Relaxed crystal structures

ZnGa2O4 (R-3), relaxed in r2SCAN:
{"group": "R-3", "cell": {"a": 14.195, "c": 9.484}, "sites": [["Zn", "18f", 0.2136, 0.1892, 0.2491], ["Ga", "18f", 0.0233, 0.2161, 0.0829], ["Ga", "18f", 0.0206, 0.2134, 0.4167], ["O", "18f", 0.085, 0.2082, 0.2503], ["O", "18f", 0.3359, 0.3372, 0.2507], ["O", "18f", 0.2122, 0.1182, 0.425], ["O", "18f", 0.2136, 0.1164, 0.0748]]}
